Relaxed structures: Fm-3m YP(100) on Fm-3m HoTe(100)

9 cells of YP(100) on 8 of HoTe(100), with [01-1] along [001]; the film is strained by +1.2% and +1.2% in the plane and −0.1% along its normal. The learned potential PET-MAD placed the film on the substrate, for up to three pairs of terminations. DFT then relaxed up to 6 Å on each side of the interface, with the rest of the substrate held and the rest of the film rigid, and the same atoms of each slab alone.

The interface (32 Ho, 45 P, 32 Te and 45 Y atoms), relaxed in r2SCAN+rVV10:
154
Lattice="8.6106 8.6106 0 -8.6106 8.6106 0 0 0 38.4" pbc="T T F"
Te 0.009 4.272 7.018
Te -4.296 8.578 7.018
Te 0.009 8.578 7.018
Te 4.314 8.578 7.018
Te -4.296 12.883 7.018
Te 0.009 12.883 7.018
Te 4.314 12.883 7.018
Te 0.009 17.188 7.018
Ho -2.144 6.425 7.708
Ho 2.161 6.425 7.708
Ho -6.449 10.73 7.708
Ho -2.144 10.73 7.708
Ho 2.161 10.73 7.708
Ho 6.466 10.73 7.708
Ho -2.144 15.036 7.708
Ho 2.161 15.036 7.708
Ho 0.008 4.268 10.125
Ho -4.297 8.573 10.125
Ho 0.009 8.573 10.125
Ho 4.314 8.573 10.125
Ho -4.297 12.878 10.125
Ho 0.008 12.878 10.125
Ho 4.314 12.879 10.125
Ho 0.009 17.184 10.125
Te -2.144 6.424 10.667
Te 2.162 6.424 10.667
Te -6.449 10.729 10.667
Te -2.144 10.729 10.667
Te 2.161 10.729 10.667
Te 6.467 10.729 10.667
Te -2.144 15.034 10.667
Te 2.162 15.034 10.667
Te -4.333 12.88 13.279
Te 0.021 4.273 13.381
Te -4.3 8.588 13.447
Te 4.308 8.573 13.507
Te -0.007 12.886 13.523
Te 4.295 12.884 13.545
Te -0.014 8.577 13.589
Te -0.014 17.188 13.598
Ho -2.156 6.402 13.696
Ho 2.147 10.716 13.651
Ho 6.461 10.758 13.688
Ho 2.158 15.058 13.666
Ho 2.181 6.401 13.79
Ho -6.433 10.749 13.797
Ho -2.206 10.788 13.768
Ho -2.211 14.976 13.756
Ho -4.292 12.888 16.25
Ho 0.056 4.262 16.438
Ho -4.359 8.701 16.575
Te 2.143 10.765 16.618
Te 2.131 14.993 16.639
Te -2.178 6.442 16.673
Ho 4.251 8.416 16.744
Te 6.417 10.708 16.666
Te 2.139 2.167 16.819
Te 2.106 6.383 16.809
Te 6.498 6.5 16.761
Te -2.146 10.662 16.78
Ho -0.218 12.873 16.885
Ho -4.272 4.282 16.988
Ho 0.026 8.542 17.319
Ho -8.553 8.643 17.309
P -4.13 4.333 19.702
P -1.177 12.941 19.743
P -1.148 1.369 19.836
P 1.588 4.333 19.84
P -1.149 7.304 19.828
P 4.478 7.272 19.755
P -4.13 10.027 19.799
P -7.081 7.3 19.86
P 1.533 9.986 19.87
Y -1.212 4.341 19.985
Y -4.114 7.236 19.99
Y 4.501 10.058 20.003
Y -4.115 12.945 20.024
Y 1.614 12.949 20.019
Y 1.673 7.166 20.077
Y -6.94 10.119 20.075
Y -1.29 10.124 20.08
Y -1.293 15.769 20.075
Y -1.236 1.451 22.744
Y -4.118 4.336 22.748
P -1.263 4.336 22.691
Y -7.003 7.221 22.748
P -4.117 7.192 22.697
Y -1.237 7.219 22.745
P 4.494 10.09 22.705
P -4.112 12.949 22.694
P 1.634 12.947 22.712
Y 1.607 4.334 22.759
P 1.631 7.197 22.772
Y 4.488 7.227 22.75
P -6.982 10.084 22.773
Y -4.123 10.057 22.754
P -1.262 10.089 22.768
Y 1.608 10.061 22.751
Y -1.231 12.945 22.753
P -1.265 15.801 22.764
P -1.25 1.465 25.557
P -4.12 4.335 25.557
Y -1.25 4.335 25.557
P 1.621 4.335 25.557
P -6.99 7.206 25.557
Y -4.12 7.206 25.557
P -1.25 7.206 25.557
Y 1.621 7.206 25.557
P 4.491 7.206 25.557
Y -6.99 10.076 25.557
P -4.12 10.076 25.557
Y -1.25 10.076 25.557
P 1.621 10.076 25.557
Y 4.491 10.076 25.557
Y -4.12 12.946 25.557
P -1.25 12.946 25.557
Y 1.621 12.946 25.557
Y -1.25 15.816 25.557
Y -1.247 1.466 28.397
Y -4.117 4.336 28.397
P -1.25 4.338 28.368
Y 1.623 4.336 28.397
Y -6.987 7.207 28.397
P -4.12 7.208 28.368
Y -1.247 7.207 28.397
P 1.62 7.208 28.368
Y 4.493 7.207 28.397
P -6.99 10.078 28.368
Y -4.117 10.077 28.397
P -1.25 10.078 28.368
Y 1.623 10.077 28.397
P 4.49 10.078 28.368
P -4.12 12.948 28.368
Y -1.247 12.947 28.397
P 1.62 12.948 28.368
P -1.25 15.818 28.368
Y -1.247 4.337 31.112
Y -4.117 7.207 31.112
Y 1.623 7.207 31.112
Y -6.987 10.077 31.112
Y -1.247 10.077 31.112
Y 4.493 10.077 31.112
Y -4.117 12.947 31.112
Y 1.623 12.947 31.112
Y -1.247 15.818 31.112
P -1.246 1.467 31.232
P -4.116 4.338 31.232
P 1.624 4.338 31.232
P -6.986 7.208 31.232
P -1.246 7.208 31.232
P 4.495 7.208 31.232
P -4.116 10.078 31.232
P 1.624 10.078 31.232
P -1.246 12.948 31.232

The strained slab of Fm-3m YP(100) alone (45 P and 45 Y atoms), relaxed in r2SCAN+rVV10:
90
Lattice="8.6106 8.6106 0 -8.6106 8.6106 0 0 0 25.6" pbc="T T F"
P -1.28 1.462 7.118
P -4.15 4.333 7.118
P 1.59 4.333 7.118
P -7.02 7.203 7.118
P -1.28 7.203 7.118
P 4.46 7.203 7.118
P -4.15 10.073 7.118
P 1.59 10.073 7.118
P -1.28 12.943 7.118
Y -1.28 4.332 7.242
Y -4.15 7.203 7.242
Y 1.59 7.203 7.242
Y -7.021 10.073 7.242
Y -1.28 10.073 7.242
Y 4.46 10.073 7.242
Y -4.15 12.943 7.242
Y 1.59 12.943 7.242
Y -1.28 15.813 7.242
Y -1.28 1.462 9.966
Y -4.15 4.332 9.966
P -1.28 4.332 9.983
Y 1.59 4.332 9.966
Y -7.021 7.202 9.966
P -4.15 7.202 9.983
Y -1.28 7.202 9.966
P 1.59 7.202 9.983
Y 4.46 7.202 9.966
P -7.021 10.072 9.983
Y -4.15 10.072 9.966
P -1.28 10.072 9.983
Y 1.59 10.072 9.966
P 4.46 10.072 9.983
P -4.15 12.943 9.983
Y -1.28 12.942 9.966
P 1.59 12.943 9.983
P -1.28 15.813 9.983
P -1.281 1.462 12.801
P -4.151 4.332 12.801
Y -1.281 4.332 12.801
P 1.589 4.332 12.801
P -7.021 7.202 12.801
Y -4.151 7.202 12.801
P -1.281 7.202 12.801
Y 1.589 7.202 12.801
P 4.46 7.202 12.801
Y -7.021 10.072 12.801
P -4.151 10.072 12.801
Y -1.281 10.072 12.801
P 1.589 10.072 12.801
Y 4.46 10.072 12.801
Y -4.151 12.942 12.801
P -1.281 12.942 12.801
Y 1.589 12.942 12.801
Y -1.281 15.812 12.801
Y -1.278 1.462 15.641
Y -4.148 4.333 15.641
P -1.281 4.334 15.612
Y 1.592 4.333 15.641
Y -7.019 7.203 15.641
P -4.151 7.204 15.612
Y -1.278 7.203 15.641
P 1.589 7.204 15.612
Y 4.462 7.203 15.641
P -7.022 10.074 15.612
Y -4.148 10.073 15.641
P -1.281 10.074 15.612
Y 1.592 10.073 15.641
P 4.459 10.074 15.612
P -4.151 12.944 15.612
Y -1.278 12.943 15.641
P 1.589 12.944 15.612
P -1.281 15.815 15.612
Y -1.278 4.333 18.355
Y -4.148 7.203 18.355
Y 1.592 7.203 18.355
Y -7.019 10.073 18.355
Y -1.278 10.073 18.355
Y 4.462 10.073 18.355
Y -4.148 12.944 18.355
Y 1.592 12.944 18.355
Y -1.278 15.814 18.355
P -1.277 1.464 18.475
P -4.147 4.334 18.475
P 1.593 4.334 18.475
P -7.017 7.204 18.475
P -1.277 7.204 18.475
P 4.463 7.204 18.475
P -4.147 10.074 18.475
P 1.593 10.074 18.475
P -1.277 12.944 18.475
